Relaxed point defects in Bi6O8S (R-3)

Each is one defect in a periodic cell, named by the atoms that it adds and removes. Nearby atoms may have rearranged, and its site needn't be the most stable one. Unless it was free, the lattice is the bulk crystal's, which may come from another functional.

N in place of one O atom (Bi24NO31S4, charge -1), loosely relaxed in r2SCAN:
60
Lattice="-6.8855 -3.9753 6.829 0 7.9507 6.829 -6.8855 3.9753 -6.829" pbc="T T T"
Bi -5.645 1.954 -1.91
Bi -9.22 3.914 -1.895
Bi -5.74 6.041 -1.883
O -3.419 2.02 -1.459
O -10.274 1.952 -1.338
O -6.983 7.96 -1.347
S -6.822 0.001 0.022
S -3.533 6.033 0.049
O -6.878 3.974 1.462
Bi -11.159 -0.123 1.912
Bi -8.005 1.855 1.935
Bi -1.153 2.217 1.915
Bi -4.718 4.004 1.883
Bi -7.974 5.833 1.931
Bi -4.615 8.145 1.93
Bi -8.193 9.864 1.911
Bi -4.451 -0.067 1.995
Bi -11.626 3.886 1.995
O -2.03 -0.251 2.743
N -8.966 -0.235 2.681
O -6.094 1.522 2.744
O -2.207 4.295 2.688
O -9.379 4.498 2.742
O -5.252 5.854 2.728
O -9.468 7.87 2.715
O -5.5 10.264 2.748
O -12.993 2.016 2.751
O -11.169 0.479 4.132
O -1.689 2.062 4.1
O -8.384 2.176 4.108
O -4.591 3.544 4.056
O -7.687 6.135 4.111
O -0.896 6.309 4.093
O -7.848 9.498 4.112
O -4.281 0.283 4.183
O -11.393 3.622 4.199
O -11.819 7.998 4.157
O -5.077 8.019 4.161
Bi -5.641 -2.069 4.938
Bi -9.229 -0.057 4.884
Bi -5.844 2.054 4.922
Bi -2.254 3.934 4.919
Bi -9.045 4.047 4.908
Bi -12.748 5.866 4.938
Bi -5.728 5.851 4.9
Bi -2.295 8.042 4.929
Bi -9.202 8.054 4.919
O -6.871 3.963 5.595
S -3.447 2.012 6.833
S -0.087 7.944 6.831
O -10.318 5.949 7.786
O -6.913 0.018 7.885
O -3.393 5.938 7.937
Bi -7.839 1.866 8.726
Bi -8.231 5.834 8.729
Bi -4.548 4.208 8.758
O -5.593 1.724 9.541
O -9.539 4.014 9.544
O -5.568 6.234 9.558
O -7.81 5.493 10.954

N in place of one O atom (Bi24NO31S4, charge +1), loosely relaxed in r2SCAN:
60
Lattice="-6.8855 -3.9753 6.829 0 7.9507 6.829 -6.8855 3.9753 -6.829" pbc="T T T"
O -6.056 5.564 -4.129
O -8.29 6.199 -2.774
O -7.901 1.624 -2.693
O -4.313 4.075 -2.608
Bi -5.569 2.116 -1.954
Bi -9.247 3.936 -1.928
Bi -5.894 6.108 -1.873
O -10.327 2.097 -1.335
O -3.425 1.93 -1.089
O -6.872 7.955 -1.139
S -10.256 5.899 -0.049
S -13.527 -0.014 0.054
S -3.623 6.188 0.059
S -7.229 -0.106 0.211
O -6.938 4.069 0.971
Bi -4.286 -0.149 1.832
Bi -8.042 2.363 1.836
Bi -11.517 0.004 1.893
Bi -1.071 2.073 1.892
Bi -11.598 4.02 1.877
Bi -7.889 5.918 1.879
Bi -4.55 8.164 1.896
Bi -8.192 9.805 1.908
Bi -4.735 3.942 1.972
O -2.107 -0.236 2.618
O -9.487 7.967 2.644
O -6.123 2.134 2.703
O -9.065 4.284 2.666
O -2.455 4.451 2.683
O -5.596 5.745 2.725
O -5.688 10.288 2.707
N -8.254 -1.233 3.57
O -4.258 0.427 4.009
O -8.679 1.939 4.028
O -11.515 3.603 4.043
O -0.815 6.111 4.121
O -7.811 6.351 4.105
O -11.881 8.055 4.127
O -4.482 3.638 4.189
O -4.84 8.119 4.234
O -7.878 -2.465 4.287
Bi -5.59 -1.952 4.868
Bi -5.748 2.067 4.855
Bi -9.184 3.851 4.877
Bi -2.162 4.048 4.898
Bi -5.916 5.817 4.901
Bi -12.612 5.882 4.883
Bi -2.58 8.03 4.94
Bi -9.225 8.08 4.892
Bi -9.3 -0.067 5.146
O -6.992 3.923 5.333
O -3.352 5.997 7.757
O -10.288 5.974 7.901
O -6.892 0.001 8.295
Bi -8.193 5.791 8.436
Bi -7.987 1.928 8.808
Bi -4.592 4.178 8.751
O -5.293 1.911 9.485
O -5.402 6.203 9.505
O -9.512 3.825 9.582

N in place of one O atom (Bi24NO31S4, charge +3, atomic moments summing to 1.3 μB), loosely relaxed in r2SCAN:
60
Lattice="-6.8855 -3.9753 6.829 0 7.9507 6.829 -6.8855 3.9753 -6.829" pbc="T T T"
O -6.036 5.51 -4.107
O -8.161 1.698 -2.706
O -8.172 6.228 -2.691
Bi -5.452 2.365 -1.995
Bi -9.219 3.793 -1.915
Bi -5.981 6.112 -1.9
O -10.408 2.043 -1.201
O -6.866 7.931 -1.01
O -3.455 2.142 -0.87
S -3.466 5.813 -0.011
S -10.337 5.916 0.001
N -7.937 -0.216 1.111
O -6.885 4.102 1.224
Bi -11.544 -0.008 1.787
Bi -4.452 -0.153 1.946
Bi -1.083 2.028 1.916
Bi -8.041 2.392 1.928
Bi -11.581 4.026 1.867
Bi -7.962 5.972 1.941
Bi -8.182 9.936 1.922
Bi -4.677 3.963 1.952
Bi -4.573 8.131 2.051
O -5.834 10.35 2.643
O -2.04 -0.103 2.664
O -6.112 1.874 2.709
O -9.18 4.321 2.679
O -2.44 4.334 2.72
O -9.504 7.677 2.662
O -5.331 5.863 2.763
O -2.578 7.642 2.755
O -8.317 -2.111 4.005
O -10.979 -0.035 4.008
O -8.621 2.056 4.047
O -4.302 0.201 4.115
O -11.633 3.678 4.103
O -0.817 5.934 4.15
O -11.717 8.171 4.107
O -4.622 3.65 4.216
O -7.754 6.097 4.151
O -4.705 8.395 4.227
Bi -9.458 8.083 4.817
Bi -5.617 -1.905 4.861
Bi -5.801 1.99 4.877
Bi -9.116 3.984 4.871
Bi -2.106 4.077 4.928
Bi -5.793 5.588 4.88
Bi -12.619 5.725 4.911
Bi -2.531 8.247 5.003
Bi -9.235 0.015 5.219
O -6.986 3.846 5.487
S -6.851 -3.938 6.785
S -6.898 7.937 6.779
O -3.445 5.955 8.104
O -6.872 -0.043 8.218
O -10.252 5.953 8.309
Bi -4.58 4.038 8.705
Bi -8.208 5.493 8.744
Bi -7.975 1.816 8.798
O -5.312 1.91 9.528
O -5.82 6.307 9.494

N in place of one O atom (Bi24NO31S4, atomic moments summing to 0.7 μB), loosely relaxed in r2SCAN:
60
Lattice="-6.8855 -3.9753 6.829 0 7.9507 6.829 -6.8855 3.9753 -6.829" pbc="T T T"
S -6.902 3.962 -6.784
O -4.399 4.383 -2.76
Bi -5.66 1.948 -1.901
Bi -9.233 3.922 -1.894
Bi -5.838 6.067 -1.935
O -3.404 2.07 -1.373
O -10.252 1.948 -1.339
O -6.98 7.965 -1.323
S -6.848 0.018 0.003
S -3.4 5.81 -0.021
O -6.896 3.977 1.463
Bi -11.215 -0.149 1.867
Bi -8.003 1.921 1.928
Bi -1.184 2.276 1.897
Bi -4.747 3.939 1.921
Bi -7.993 5.856 1.914
Bi -8.224 9.845 1.9
Bi -4.424 -0.077 1.986
Bi -11.63 3.884 1.989
Bi -4.577 8.166 1.991
O -2.097 -0.288 2.739
N -8.968 -0.211 2.678
O -6.083 1.599 2.734
O -13.023 2.058 2.728
O -2.156 4.272 2.715
O -9.383 4.512 2.737
O -5.22 5.836 2.71
O -9.465 7.893 2.694
O -5.494 10.188 2.71
O -1.644 2.067 4.111
O -8.422 2.178 4.101
O -4.591 3.561 4.098
O -7.687 6.126 4.092
O -0.902 6.307 4.144
O -7.822 9.483 4.089
O -4.299 0.29 4.186
O -11.394 3.597 4.205
O -11.819 7.995 4.156
O -4.993 8.036 4.167
Bi -5.612 -2.056 4.946
Bi -9.367 0.024 4.885
Bi -5.841 2.041 4.928
Bi -2.241 3.941 4.937
Bi -9.047 4.062 4.883
Bi -5.73 5.802 4.881
Bi -9.181 8.055 4.915
Bi -2.26 8.074 4.948
Bi -12.737 5.88 4.954
O -6.882 3.96 5.579
S -3.459 1.996 6.834
O -6.93 0.033 7.842
O -10.282 5.962 7.825
O -3.419 5.93 7.901
Bi -7.815 1.875 8.755
Bi -4.565 4.211 8.766
Bi -8.177 5.839 8.763
O -5.62 1.703 9.554
O -9.49 4.018 9.561
O -5.554 6.231 9.557
O -7.799 5.527 10.974

N in place of one O atom (Bi24NO31S4, charge +2, atomic moments summing to 0.7 μB), loosely relaxed in r2SCAN:
60
Lattice="-6.8855 -3.9753 6.829 0 7.9507 6.829 -6.8855 3.9753 -6.829" pbc="T T T"
O -6.023 5.521 -4.112
O -8.117 1.701 -2.705
O -8.174 6.22 -2.698
Bi -5.483 2.326 -1.969
Bi -9.231 3.805 -1.934
Bi -5.975 6.103 -1.911
O -10.398 2.043 -1.232
O -6.856 7.928 -1.039
O -3.456 2.125 -0.882
S -13.705 0.031 -0.045
S -3.439 5.799 -0.024
S -7.085 -0.003 0.12
O -6.86 4.13 1.185
N -8.036 -0.132 1.473
Bi -11.513 -0.05 1.805
Bi -4.464 -0.163 1.908
Bi -1.061 2.054 1.906
Bi -8.038 2.329 1.864
Bi -11.56 4.031 1.858
Bi -7.918 5.965 1.948
Bi -8.18 9.933 1.919
Bi -4.722 3.941 1.966
Bi -4.554 8.103 2.049
O -2.045 -0.106 2.647
O -6.095 1.937 2.688
O -2.412 4.33 2.713
O -9.179 4.367 2.684
O -12.158 5.885 2.704
O -9.488 7.742 2.654
O -5.849 10.347 2.659
O -5.39 5.837 2.781
O -2.626 7.554 2.794
O -8.301 -2.148 4.01
O -10.999 -0.056 4.019
O -8.676 2.023 3.983
O -4.305 0.214 4.079
O -11.607 3.661 4.097
O -11.743 8.136 4.117
O -4.568 3.636 4.222
O -0.802 5.964 4.154
O -7.749 6.217 4.155
O -4.726 8.37 4.236
Bi -9.154 3.925 4.842
Bi -9.382 8.072 4.823
Bi -5.61 -1.939 4.872
Bi -5.778 2.004 4.864
Bi -2.115 4.076 4.91
Bi -5.829 5.645 4.914
Bi -12.604 5.74 4.907
Bi -2.523 8.207 4.971
Bi -9.236 -0.023 5.191
O -6.992 3.857 5.371
S -3.466 1.935 6.806
O -3.443 5.969 8.047
O -6.853 -0.024 8.215
O -10.268 5.921 8.314
Bi -4.577 4.05 8.724
Bi -8.134 5.629 8.707
Bi -7.999 1.856 8.802
O -5.784 6.27 9.493

Pb in place of one Bi atom (Bi23O32PbS4, charge -1), loosely relaxed in r2SCAN:
60
Lattice="-6.8855 -3.9753 6.829 0 7.9507 6.829 -6.8855 3.9753 -6.829" pbc="T T T"
O -7.86 1.58 -2.671
O -4.323 4.328 -2.692
O -8.481 6.008 -2.669
Bi -5.634 1.965 -1.873
Bi -9.288 3.898 -1.854
Bi -5.749 6.077 -1.875
O -10.341 1.97 -1.29
O -3.431 2.013 -1.299
O -6.906 7.96 -1.345
S -6.859 0.016 0.047
S -0.031 0.027 0.034
S -3.442 5.939 0.038
O -6.781 3.922 1.036
Pb -7.847 5.954 1.793
Bi -11.267 -0.132 1.941
Bi -4.405 -0.083 1.95
Bi -7.993 2.274 1.89
Bi -11.638 3.876 1.945
Bi -4.744 3.883 1.918
Bi -1.141 2.228 1.953
Bi -4.611 8.122 1.957
Bi -8.262 9.813 1.96
O -9.068 -0.315 2.716
O -6.053 1.918 2.711
O -12.962 1.979 2.737
O -9.04 4.245 2.652
O -5.378 5.736 2.738
O -5.576 10.227 2.73
O -2.151 -0.302 2.755
O -2.091 4.25 2.752
O -9.557 8.06 2.76
O -7.881 -2.395 4.117
O -8.464 2.061 4.101
O -4.429 3.523 4.128
O -11.337 3.587 4.144
O -0.885 6.315 4.139
O -4.331 0.31 4.151
O -7.759 6.306 4.154
O -5.003 8.038 4.153
Bi -9.05 3.993 4.835
Bi -9.264 -0.017 4.94
Bi -5.77 2.067 4.926
Bi -12.722 5.905 4.95
Bi -5.816 5.902 4.913
Bi -5.65 -2.039 4.964
Bi -2.234 3.905 4.958
Bi -9.135 8.029 4.969
Bi -2.306 8.071 4.957
O -6.876 3.971 5.441
S -3.558 1.966 6.858
O -6.884 -0.004 7.885
O -10.343 5.948 7.868
O -3.453 5.989 7.851
Bi -7.813 1.864 8.777
Bi -4.623 4.27 8.771
Bi -8.278 5.826 8.759
O -9.515 3.973 9.543
O -5.586 1.698 9.559
O -5.557 6.252 9.553
O -5.073 4.039 10.956

Pb in place of one Bi atom (Bi23O32PbS4, charge +1), loosely relaxed in r2SCAN:
60
Lattice="-6.8855 -3.9753 6.829 0 7.9507 6.829 -6.8855 3.9753 -6.829" pbc="T T T"
O -8.686 3.933 -4.143
O -8.231 1.696 -2.772
O -8.163 6.409 -2.801
O -4.217 3.879 -2.729
Bi -5.49 2.166 -1.923
Bi -9.091 3.63 -1.938
Bi -6.107 6.111 -1.9
O -10.264 1.962 -0.965
O -3.458 1.96 -0.956
O -6.914 8.006 -0.968
S -6.943 0.043 -0.012
S -9.919 5.966 0.043
S -3.537 5.96 -0.033
O -6.997 4.119 1.151
Bi -1.049 2.024 1.828
Bi -8.07 10.018 1.824
Bi -11.459 -0.095 1.865
Bi -4.539 -0.134 1.89
Bi -7.965 2.004 1.944
Bi -11.663 3.929 1.928
Bi -4.787 4.163 1.857
Bi -4.526 8.11 1.862
Pb -8.207 5.674 1.982
O -5.643 6 2.636
O -9.253 7.55 2.615
O -5.918 -1.544 2.693
O -8.723 -0.031 2.71
O -12.885 1.668 2.684
O -5.966 1.776 2.709
O -2.595 4.498 2.667
O -12.022 5.906 2.685
O -2.606 7.592 2.682
O -5.863 10.323 2.674
O -9.365 4.038 2.806
O -0.76 5.889 4.015
O -11.445 8.305 4.004
O -8.301 -2.246 4.084
O -4.181 -0.109 4.106
O -11.811 3.701 4.11
O -4.847 3.848 4.119
O -4.701 8.302 4.103
O -7.868 5.854 4.183
O -8.098 2.164 4.254
Bi -2.082 4.221 4.848
Bi -5.434 -1.874 4.868
Bi -9.147 -0.284 4.922
Bi -5.943 2.171 4.883
Bi -12.596 5.708 4.869
Bi -5.847 5.77 4.886
Bi -9.323 8.038 4.908
Bi -2.557 8.073 4.882
Bi -9.02 3.977 4.998
O -6.907 3.971 5.85
S -13.719 7.964 6.792
O -6.918 0.024 8.149
O -10.311 5.992 8.077
O -3.408 5.98 8.139
Bi -8.138 1.917 8.636
Bi -4.358 3.951 8.651
Bi -8.093 6.051 8.686

Pb in place of one Bi atom (Bi23O32PbS4, atomic moments summing to 0.7 μB), loosely relaxed in r2SCAN:
60
Lattice="-6.8855 -3.9753 6.829 0 7.9507 6.829 -6.8855 3.9753 -6.829" pbc="T T T"
O -7.902 1.631 -2.671
O -4.333 4.291 -2.683
O -8.452 6.037 -2.692
Bi -5.652 1.963 -1.876
Bi -9.246 3.874 -1.898
Bi -5.786 6.04 -1.867
O -10.347 1.984 -1.291
O -3.455 1.971 -1.276
O -6.884 7.954 -1.321
S -6.865 0.016 0.031
S -0.017 0.012 0.014
S -3.473 5.913 0.036
S -10.176 5.996 0.116
O -6.83 3.924 1.099
Bi -11.287 -0.126 1.943
Bi -1.158 2.215 1.938
Bi -4.739 3.943 1.904
Pb -7.944 5.828 1.861
Bi -4.621 8.159 1.934
Bi -8.256 9.821 1.942
Bi -4.399 -0.069 1.954
Bi -8.023 2.207 1.953
Bi -11.674 3.811 1.979
O -9.053 -0.295 2.725
O -2.135 -0.278 2.723
O -6.07 1.89 2.75
O -12.962 1.972 2.726
O -9.079 4.154 2.728
O -2.123 4.262 2.701
O -5.444 5.775 2.683
O -9.56 8.075 2.743
O -5.598 10.226 2.714
O -7.902 -2.385 4.125
O -4.436 3.589 4.13
O -7.773 6.343 4.088
O -0.889 6.271 4.126
O -5.012 8.047 4.128
O -4.309 0.339 4.176
O -8.393 2.008 4.187
O -11.352 3.532 4.152
Bi -5.778 2.124 4.885
Bi -9.1 3.909 4.912
Bi -2.178 3.964 4.918
Bi -12.713 5.909 4.94
Bi -5.826 5.935 4.88
Bi -9.189 8.064 4.948
Bi -2.322 8.054 4.939
Bi -5.664 -2.031 4.974
Bi -9.275 -0.087 4.959
O -6.901 3.993 5.4
O -6.889 -0.02 7.885
O -10.342 5.969 7.873
O -3.46 6.014 7.853
Bi -7.796 1.857 8.755
Bi -4.633 4.309 8.772
Bi -8.284 5.836 8.759
O -5.584 1.67 9.549
O -9.524 3.986 9.531
O -5.542 6.262 9.568
O -5.06 4.05 10.954

One interstitial H atom (Bi24HO32S4, charge +1), loosely relaxed in r2SCAN:
61
Lattice="-6.8855 -3.9753 6.829 0 7.9507 6.829 -6.8855 3.9753 -6.829" pbc="T T T"
O -8.175 1.725 -2.713
O -4.294 3.991 -2.709
O -8.174 6.237 -2.72
Bi -5.554 2.016 -1.95
Bi -9.24 3.796 -1.935
Bi -5.879 6.102 -1.937
O -3.471 1.882 -1.195
O -10.397 2.068 -1.174
O -6.791 7.971 -1.139
H -6.888 3.959 -0.121
S -6.951 0.025 0.021
S -3.434 5.894 0.014
S -10.272 6.006 0.019
O -6.891 3.968 0.834
Bi -11.461 -0.127 1.917
Bi -4.555 -0.08 1.894
Bi -1.035 2.054 1.907
Bi -11.566 3.999 1.895
Bi -4.528 8.035 1.895
Bi -8.151 9.997 1.911
Bi -8.085 2.017 1.99
Bi -4.589 3.915 1.996
Bi -7.979 5.989 1.993
O -5.934 -1.449 2.742
O -8.746 -0.121 2.7
O -1.895 -0.04 2.684
O -12.862 1.652 2.68
O -6.111 2.017 2.745
O -8.972 4.277 2.745
O -2.425 4.423 2.694
O -5.594 5.619 2.743
O -12.056 5.884 2.739
O -2.648 7.521 2.743
O -9.493 7.642 2.69
O -5.881 10.292 2.675
O -4.295 0.232 4.09
O -11.464 3.631 4.093
O -0.77 6.095 4.094
O -4.941 8.073 4.09
O -8.602 2.011 4.157
O -4.332 3.472 4.164
O -7.739 6.427 4.165
Bi -5.656 -1.927 4.914
Bi -9.218 -0.164 4.909
Bi -5.726 2.089 4.919
Bi -9.085 3.913 4.923
Bi -2.131 4.043 4.91
Bi -12.604 5.83 4.918
Bi -5.839 5.916 4.919
Bi -2.386 7.995 4.916
Bi -9.32 8.066 4.906
O -6.89 3.969 5.355
O -6.818 0.031 8.285
O -10.329 5.891 8.256
O -3.498 6.015 8.262
Bi -8.029 1.944 8.737
Bi -4.552 4.007 8.735
Bi -8.07 5.979 8.739
O -4.903 4.223 10.921
O -8.059 5.549 10.925
S -6.882 3.975 13.63

One interstitial H atom (Bi24HO32S4, charge -1), loosely relaxed in r2SCAN:
61
Lattice="-6.8855 -3.9753 6.829 0 7.9507 6.829 -6.8855 3.9753 -6.829" pbc="T T T"
O -7.875 1.597 -2.712
O -4.359 4.269 -2.697
Bi -5.64 1.917 -1.894
Bi -9.291 3.923 -1.887
Bi -5.768 6.042 -1.877
O -6.894 7.942 -1.356
O -10.308 1.983 -1.286
O -3.457 1.959 -1.288
S -13.721 -0.008 0.015
S -3.483 5.896 0.01
O -6.864 3.94 0.974
H -6.886 7.94 1.696
Bi -11.242 -0.162 1.907
Bi -4.337 -0.142 1.942
Bi -8.047 2.274 1.937
Bi -1.189 2.253 1.944
Bi -11.705 3.798 1.946
Bi -4.84 3.844 1.906
Bi -7.84 5.933 1.926
Bi -4.672 8.126 1.926
Bi -8.155 9.777 1.926
O -9.083 -0.345 2.735
O -2.204 -0.27 2.744
O -12.995 2.03 2.722
O -6.085 2.052 2.73
O -8.998 4.177 2.74
O -2.074 4.257 2.724
O -5.611 5.685 2.674
O -9.482 7.959 2.673
O -5.563 10.174 2.676
O -1.611 2.063 4.132
O -11.333 3.532 4.134
O -4.455 3.608 4.131
O -7.793 6.28 4.118
O -11.852 7.993 4.132
O -5.008 7.986 4.118
O -7.858 -2.368 4.16
O -4.367 0.326 4.161
O -8.448 2.008 4.157
Bi -9.096 3.898 4.937
Bi -5.846 5.895 4.934
Bi -9.186 8.059 4.93
Bi -2.284 8.054 4.941
Bi -5.633 -2.059 4.951
Bi -9.293 -0.072 4.956
Bi -5.748 2.102 4.953
Bi -2.215 3.942 4.952
Bi -12.697 5.883 4.953
O -6.907 3.983 5.545
S -3.48 2.025 6.841
S -6.884 7.937 6.8
O -6.89 -0.007 7.834
O -10.316 5.991 7.796
O -3.471 5.951 7.812
Bi -4.575 4.245 8.736
Bi -7.782 1.871 8.774
Bi -8.285 5.799 8.769
O -5.611 1.638 9.553
O -9.463 4.025 9.572
O -5.506 6.213 9.558
O -7.74 2.328 10.963

One interstitial H atom (Bi24HO32S4, atomic moments summing to 0.6 μB), loosely relaxed in r2SCAN:
61
Lattice="-6.8855 -3.9753 6.829 0 7.9507 6.829 -6.8855 3.9753 -6.829" pbc="T T T"
O -8.207 1.742 -2.725
O -4.304 3.953 -2.715
O -8.153 6.247 -2.726
Bi -5.596 2.071 -1.929
Bi -9.171 3.811 -1.921
Bi -5.913 6.022 -1.923
O -3.486 1.919 -1.089
O -10.364 2.059 -1.085
O -6.817 7.937 -1.047
H -6.889 3.985 -0.071
S -6.952 0.058 0.016
S -3.447 5.862 0.017
S -10.23 5.996 0.018
O -6.881 3.972 0.898
Bi -11.487 -0.137 1.894
Bi -4.588 -0.072 1.9
Bi -1.023 2.042 1.889
Bi -11.548 4.015 1.9
Bi -4.516 8.011 1.901
Bi -8.155 10.016 1.896
Bi -8.105 2.022 1.97
Bi -4.582 3.9 1.976
Bi -7.961 6.002 1.969
O -5.953 -1.483 2.722
O -8.777 -0.108 2.678
O -1.887 -0.016 2.677
O -12.85 1.637 2.677
O -2.425 4.399 2.675
O -12.082 5.912 2.714
O -2.593 7.54 2.71
O -9.473 7.649 2.671
O -5.901 10.277 2.67
O -6.143 1.982 2.763
O -8.975 4.312 2.754
O -5.547 5.617 2.76
O -8.157 -2.346 4.093
O -4.34 0.171 4.098
O -8.651 2.026 4.142
O -11.507 3.705 4.099
O -0.762 5.977 4.083
O -4.816 8.092 4.097
O -11.699 8.254 4.08
O -4.333 3.447 4.159
O -7.708 6.447 4.152
Bi -5.574 -1.875 4.914
Bi -9.222 -0.177 4.908
Bi -5.72 2.067 4.921
Bi -9.104 3.927 4.915
Bi -2.107 4.054 4.909
Bi -12.595 5.721 4.919
Bi -5.829 5.903 4.92
Bi -2.486 8.041 4.913
Bi -9.34 8.079 4.904
O -6.894 3.966 5.318
O -6.796 0.018 8.245
O -10.349 5.88 8.216
O -3.503 6.033 8.243
Bi -8.009 1.918 8.729
Bi -4.539 4.026 8.729
Bi -8.101 5.978 8.741
S -6.879 3.986 13.617
